Relaxed structures: Fd-3m ZnGa2O4(110) on F-43m BeS(110)

1 cell of ZnGa2O4(110) on 3 of BeS(110), with [1-10] along [1-1-2]; the film is strained by +1.2% and +1.2% in the plane and −0.8% along its normal. The learned potential PET-MAD placed the film on the substrate, for up to three pairs of terminations. DFT then relaxed up to 6 Å on each side of the interface, with the rest of the substrate held and the rest of the film rigid, and the same atoms of each slab alone.

The interface (33 Be, 28 Ga, 56 O, 33 S and 14 Zn atoms), relaxed in r2SCAN+rVV10:
164
Lattice="3.4399 4.8647 0 -6.8798 4.8647 0 0 0 53.76" pbc="T T F"
S -1.722 3.59 7.324
S 1.717 3.59 7.324
S -1.722 8.455 7.324
Be -3.442 4.526 7.815
Be -0.002 4.526 7.815
Be -3.442 9.39 7.815
S 0.002 1.22 9.131
Be -1.718 2.434 9.074
Be 1.722 2.434 9.074
S -3.438 6.085 9.131
S 0.002 6.085 9.131
Be -1.718 7.299 9.074
S -1.719 3.641 10.829
S 1.72 3.641 10.829
S -1.719 8.506 10.829
Be -3.439 4.861 10.86
Be 0.001 4.861 10.86
Be -3.439 9.726 10.86
S 0 1.216 12.553
Be -1.72 2.432 12.553
Be 1.72 2.432 12.553
S -3.44 6.081 12.553
S 0 6.081 12.553
Be -1.72 7.297 12.553
Be 0 0 14.273
S -5.16 3.649 14.273
S -1.72 3.648 14.273
S 1.72 3.648 14.273
Be -3.44 4.865 14.273
Be 0 4.865 14.273
S 0 1.216 15.993
Be -1.72 2.432 15.993
Be 1.72 2.432 15.993
S -3.44 6.081 15.993
S 0 6.081 15.993
Be -1.72 7.297 15.993
Be 0 0 17.713
S -5.16 3.648 17.713
S -1.72 3.648 17.713
S 1.72 3.648 17.713
Be -3.44 4.865 17.713
Be 0 4.865 17.713
S 0 1.216 19.433
Be -1.72 2.432 19.433
Be 1.72 2.432 19.433
S -3.44 6.081 19.433
S 0 6.081 19.433
Be -1.72 7.297 19.433
S -1.724 3.657 21.12
Be 0.013 4.845 21.113
Be -3.451 4.875 21.136
S 1.72 3.625 21.191
S -5.159 3.65 21.161
Be 3.435 4.857 21.17
Be -1.719 2.382 22.769
S 0.002 6.063 22.776
S -0.016 1.186 22.903
S -3.435 6.126 22.871
Be -1.682 7.319 22.925
Be 1.677 2.438 22.992
Be -3.517 4.612 24.19
S -1.747 3.639 24.496
Be 0.039 4.93 24.557
S -1.703 8.499 24.673
Be -3.423 9.697 24.696
S 1.676 3.555 24.793
O -0.062 5.986 25.656
O -0.143 0.886 26
Ga -1.825 1.911 26.055
Ga 1.001 2.059 27.262
O -0.722 3.108 27.312
Zn -0.578 5.111 27.348
O -4.268 5.925 27.276
Zn -4.365 4.044 27.502
O -2.667 8.222 27.484
Ga 2.835 4.578 27.603
O 1.292 5.726 27.67
O 1.872 3.241 28.578
Ga -3.297 6.888 28.64
O 0.161 1.036 28.758
Ga -1.491 2.167 28.883
O -3.19 3.289 28.88
O -1.635 5.807 28.857
Zn 1.025 3.985 30.234
O -3.945 5.834 30.217
Ga -0.712 7.006 30.231
O -2.405 8.019 30.247
O -0.857 3.346 30.265
Ga -2.42 4.585 30.251
Zn -5.783 5.122 30.308
O 1.009 5.975 30.301
O -3.187 3.305 31.565
O -1.638 5.856 31.566
Ga -1.553 2.148 31.693
Ga -3.273 7.013 31.694
O 0.082 0.991 31.821
O 1.97 3.305 31.822
Ga 1.026 2.146 33.153
O -0.683 3.192 33.152
Zn -4.149 3.981 33.152
Ga 2.746 4.58 33.153
Zn -0.677 5.179 33.152
O 1.196 5.846 33.152
O -4.143 5.968 33.151
O -2.584 8.181 33.153
O 0.082 0.991 34.483
O 1.972 3.305 34.483
Ga -1.553 2.148 34.612
Ga -3.273 7.012 34.611
O -3.19 3.304 34.739
O -1.638 5.855 34.739
O -0.864 3.317 36.071
Zn 1.01 3.981 36.07
Ga -2.414 4.58 36.071
Zn -5.837 5.179 36.07
O -3.964 5.846 36.07
O 1.017 5.968 36.069
Ga -0.694 7.011 36.07
O -2.403 8.057 36.07
O -3.187 3.305 37.401
O -1.638 5.856 37.401
Ga -1.553 2.148 37.529
Ga -3.273 7.013 37.53
O 0.082 0.991 37.657
O 1.97 3.305 37.657
Ga 1.026 2.146 38.988
O -0.683 3.192 38.987
Zn -4.149 3.981 38.987
Ga 2.746 4.58 38.988
Zn -0.677 5.179 38.987
O 1.196 5.846 38.987
O -4.143 5.968 38.987
O -2.584 8.181 38.988
O 0.082 0.991 40.319
O 1.972 3.305 40.318
Ga -1.553 2.148 40.447
Ga -3.273 7.012 40.446
O -3.19 3.304 40.574
O -1.638 5.855 40.574
Zn -5.759 5.12 41.835
O -0.848 3.344 41.875
Zn 1.048 3.956 41.909
Ga -2.455 4.591 41.896
O -3.949 5.864 41.91
O 0.993 5.949 41.873
Ga -0.719 7.047 41.896
O -2.415 8.032 41.91
O -3.16 3.284 43.233
O -1.641 5.859 43.239
O 0.056 1.009 43.33
Ga -1.56 2.151 43.26
O 1.952 3.318 43.615
Ga -3.222 6.977 43.558
Zn -0.49 5.042 44.46
Ga 1.043 1.962 44.69
O -0.571 3.183 44.724
Ga 2.925 4.625 44.691
O 1.235 5.746 44.721
O -4.235 5.909 44.779
O -2.554 8.288 44.779
Zn -4.096 3.946 45.08
Ga -1.606 2.186 46.039
O -0.059 1.088 46.084
O -2.993 3.164 46.442

The strained slab of Fd-3m ZnGa2O4(110) alone (28 Ga, 56 O and 14 Zn atoms), relaxed in r2SCAN+rVV10:
98
Lattice="3.4399 4.8647 0 -6.8798 4.8647 0 0 0 34.56" pbc="T T F"
O -2.996 3.162 6.908
O -0.061 1.088 7.261
Ga -1.61 2.184 7.314
Zn -4.09 3.938 8.28
O -0.585 3.18 8.632
O 1.233 5.751 8.632
O -4.237 5.903 8.583
O -2.552 8.286 8.583
Ga 1.042 1.958 8.656
Ga 2.927 4.624 8.657
Zn -0.484 5.036 8.901
O 1.947 3.317 9.732
Ga -3.227 6.976 9.797
O 0.054 1.007 10.019
Ga -1.562 2.15 10.092
O -3.166 3.285 10.119
O -1.643 5.856 10.115
Zn 1.046 3.955 11.441
O -3.952 5.863 11.443
O -2.418 8.031 11.444
O -0.852 3.341 11.477
Ga -2.457 4.592 11.457
Zn -5.765 5.123 11.512
O 0.992 5.949 11.478
Ga -0.722 7.045 11.457
O -3.191 3.303 12.777
O -1.642 5.855 12.777
Ga -1.557 2.146 12.905
Ga -3.276 7.012 12.906
O 0.078 0.99 13.033
O 1.966 3.303 13.033
Ga 1.022 2.145 14.364
O -0.687 3.191 14.364
Zn -4.153 3.98 14.364
Ga 2.742 4.578 14.364
Zn -0.681 5.178 14.363
O 1.192 5.844 14.364
O -4.147 5.967 14.363
O -2.587 8.18 14.364
O 0.078 0.99 15.695
O 1.968 3.303 15.694
Ga -1.557 2.147 15.823
Ga -3.277 7.011 15.822
O -3.194 3.303 15.95
O -1.642 5.854 15.95
O -0.868 3.315 17.282
Zn 1.006 3.98 17.281
Ga -2.418 4.578 17.282
Zn -5.841 5.178 17.281
O -3.967 5.844 17.281
O 1.013 5.967 17.28
Ga -0.697 7.01 17.282
O -2.407 8.056 17.281
O -3.191 3.303 18.612
O -1.642 5.855 18.612
Ga -1.557 2.146 18.74
Ga -3.276 7.012 18.741
O 0.078 0.99 18.868
O 1.966 3.303 18.868
Ga 1.022 2.145 20.2
O -0.687 3.191 20.199
Zn -4.153 3.98 20.199
Ga 2.742 4.578 20.2
Zn -0.681 5.178 20.199
O 1.192 5.844 20.199
O -4.147 5.967 20.198
O -2.587 8.18 20.2
O 0.078 0.99 21.53
O 1.968 3.303 21.53
Ga -1.557 2.147 21.659
Ga -3.277 7.011 21.658
O -3.194 3.303 21.786
O -1.642 5.854 21.786
Zn -5.763 5.119 23.046
O -0.852 3.343 23.087
Zn 1.045 3.955 23.121
Ga -2.459 4.59 23.108
O -3.953 5.863 23.121
O 0.99 5.948 23.085
Ga -0.723 7.046 23.107
O -2.419 8.031 23.121
O -3.164 3.283 24.445
O 0.052 1.008 24.541
Ga -1.564 2.15 24.472
O -1.644 5.858 24.451
O 1.948 3.316 24.826
Ga -3.226 6.975 24.769
Zn -0.494 5.041 25.671
Ga 1.039 1.961 25.902
O -0.575 3.182 25.935
Ga 2.921 4.624 25.902
O 1.231 5.745 25.932
O -4.239 5.908 25.99
O -2.558 8.287 25.99
Zn -4.1 3.945 26.291
O -0.063 1.087 27.296
Ga -1.61 2.185 27.25
O -2.997 3.163 27.654
